Relaxed surfaces of CaBa2Cs6I12 (R-3)

Miller indices refer to the conventional cell with roughly a = 14.9 Å, c = 17.1 Å. A slab's termination, or an adsorbate's site, needn't be the most stable one. Unless it was free, the lattice is the bulk crystal's, which may come from another functional.

A (11-20) slab (4 Ba, 2 Ca, 12 Cs and 24 I atoms), relaxed in r2SCAN:
42
Lattice="10.3112 0 0 -0.8108 14.2697 0 0 0 29.87" pbc="T T F"
I 3.964 4.379 8.416
Cs 2.929 14.006 8.525
Cs 1.654 7.737 8.679
I 0.529 1.936 8.891
I 4.091 10.489 9.379
I -0.181 11.727 9.611
Cs 7.487 3.817 9.754
I 8.328 7.55 9.998
I 6.372 14.092 10.439
Ba 7.085 10.572 10.966
Ca 10.197 0.032 11.251
Ba 2.465 3.632 11.343
I 2.927 0.271 12.238
I 1.662 6.77 12.321
I 5.425 4.192 12.912
Cs 2.083 10.611 12.9
I 9.736 2.651 12.964
I 8.732 12.383 13.644
I 5.684 9.131 13.714
Cs 8.489 6.416 13.879
Cs 6.343 0.7 14.236
Cs 3.563 6.435 15.634
Cs 1.417 0.719 15.991
I 0.363 9.022 16.226
I 3.411 12.274 16.156
I 0.169 4.484 16.906
I 4.481 2.943 16.958
Cs 7.012 10.793 16.97
I 8.244 0.365 17.549
I 6.979 6.864 17.631
Ba 7.441 3.502 18.527
Ca -0.291 7.102 18.619
Ba 2.01 10.833 18.904
I 2.723 7.313 19.431
I 0.767 13.854 19.872
Cs 2.419 3.318 20.116
I 9.276 9.677 20.259
I 5.004 10.915 20.491
I 9.377 5.199 20.979
Cs 7.441 13.667 21.191
Cs 6.167 7.398 21.345
I 5.941 2.755 21.454

A (11-20) slab (4 Ba, 2 Ca, 12 Cs and 24 I atoms), relaxed in r2SCAN:
42
Lattice="10.3112 0 0 -0.8108 14.2697 0 0 0 32.6224" pbc="T T F"
Cs 6.229 0.738 8.493
I 3.395 12.203 9.697
I 0.042 9.13 10.172
Cs 1.677 0.907 10.292
I 4.642 3.162 10.694
I 0.156 4.387 11.035
Cs 6.904 10.616 11.133
I 8.426 0.263 11.367
I 6.84 6.826 11.884
Ca 9.88 7.129 12.526
Ba 1.97 10.782 12.54
Ba 7.494 3.466 12.553
I 2.543 7.465 13.505
I 1.101 13.874 13.741
I 4.886 11.335 14.217
Cs 2.51 3.524 14.252
I 9.317 9.782 14.261
I 9.234 5.288 15.07
I 6.047 1.925 15.188
Cs 7.991 13.404 15.408
Cs 5.989 7.893 15.584
Cs 3.106 13.511 17.039
Cs 1.104 8 17.215
I 3.859 5.21 17.435
I 0.672 1.847 17.552
Cs 7.396 3.61 18.37
I 4.209 10.07 18.406
I -0.222 11.622 18.362
I 7.994 7.531 18.882
I 6.552 13.94 19.117
Ca 0.026 0.006 20.097
Ba 2.412 3.669 20.069
Ba 7.125 10.622 20.083
I 3.066 0.309 20.739
I 1.48 6.872 21.256
Cs 2.192 10.788 21.489
I 9.75 2.747 21.587
I 5.264 3.972 21.929
Cs 8.229 6.228 22.331
I 9.053 12.274 22.45
I 5.7 9.202 22.926
Cs 3.677 6.397 24.13

A (02-21) slab (4 Ba, 2 Ca, 12 Cs and 24 I atoms), relaxed in r2SCAN:
42
Lattice="14.2928 0 0 -6.5614 12.6977 0 0 0 28.1905" pbc="T T F"
Cs 3.706 10.145 8.412
I -0.282 10.824 8.728
I 7.593 9.589 8.86
I 1.797 6.763 9.474
I 10.939 0.899 9.578
Ba -3.616 10.719 9.716
Cs 7.945 5.919 9.99
I -2.749 7.388 10.154
I 1.526 0.841 10.757
Cs -1.025 3.775 10.802
I 4.995 3.78 11.12
Ca -0.028 8.699 11.074
Cs 7.593 0.907 11.386
I 2.629 9.987 12.21
Cs 6.281 11.688 12.325
Ba 3.553 6.507 12.507
I 9.87 3.967 12.632
I -1.835 10.722 12.725
I 6.636 7.91 12.975
I 0.126 6.704 13.516
Cs 3.304 1.573 14.043
Cs 10.404 7.486 14.147
I -0.71 2.355 14.674
I 7.072 1.148 15.215
I -5.311 11.035 15.465
I 3.838 5.092 15.559
Ba 10.155 2.552 15.684
Cs 0.866 10.068 15.866
I 4.517 11.769 15.98
Cs 6.115 8.152 16.805
Ca 13.736 0.359 17.116
I 8.712 5.278 17.07
Cs 0.44 5.284 17.388
I -2.111 8.217 17.434
I 2.164 1.671 18.037
Cs 5.763 3.14 18.201
Ba -3.53 11.038 18.475
I 2.769 8.16 18.613
I 11.911 2.296 18.717
I -0.447 12.167 19.331
I 7.428 10.932 19.462
Cs 3.44 11.611 19.778

A (3-1-21) slab (6 Ba, 3 Ca, 18 Cs and 36 I atoms), relaxed in r2SCAN:
63
Lattice="10.3112 0 0 1.2162 22.6585 0 0 0 31.6075" pbc="T T F"
I 9.383 5.936 8.282
Cs 6.412 3.557 8.862
Cs 7.866 15.087 9.458
I 9.037 11.58 9.844
Ba 8.067 8.403 10.22
I 9.661 1.919 10.45
I 3.033 4.372 10.459
I 4.533 14.191 10.668
I 5.37 0.59 10.763
Cs 9.468 20.937 10.873
Ca 10.379 4.913 11.124
I 5.031 9.349 11.16
I 7.062 18.082 11.469
Cs 2.005 11.645 11.8
I 7.367 5.48 12.053
I 0.575 7.893 12.073
Ba 2.405 1.315 12.183
I 2.632 20.718 12.234
I 10.096 14.972 12.83
Cs 3.47 17.013 12.937
Cs 6.793 12.333 13.172
Cs 3.952 6.572 13.677
Cs 7.408 1.972 13.976
I 0.703 3.877 14.036
Ba 8.31 17.566 14.564
I 9.145 20.84 14.677
I 3.857 0.83 15.221
I 10.128 11.032 15.193
I 3.425 13.5 15.164
Cs 8.801 7.168 15.44
I 5.741 9.611 15.629
Ca 10.717 14.055 15.804
I 5.381 18.5 15.979
Cs 2.321 20.942 16.167
I 6.048 4.622 16.387
I 7.697 14.61 16.443
I 0.994 17.078 16.414
I 1.977 7.27 16.931
Ba 2.812 10.544 17.043
I 9.202 1.575 17.572
Cs 2.498 3.48 17.631
Cs 7.171 21.538 17.931
Cs 4.329 15.778 18.435
Cs 7.652 11.098 18.67
I 1.027 13.138 18.777
Ba 7.5 4.137 19.424
I 8.49 7.392 19.374
I 10.547 20.218 19.535
I 3.755 22.631 19.555
Cs 9.117 16.466 19.807
I 4.06 10.028 20.138
I 6.091 18.762 20.448
Ca 9.838 0.539 20.483
Cs 1.654 7.173 20.735
I 4.536 4.862 20.845
I 6.589 13.919 20.939
I 6.873 1.08 21.148
I 0.245 3.533 21.157
Ba 3.055 19.707 21.388
I 2.085 16.531 21.763
Cs 3.256 13.023 22.149
Cs 3.494 1.895 22.745
I 1.739 22.174 23.326
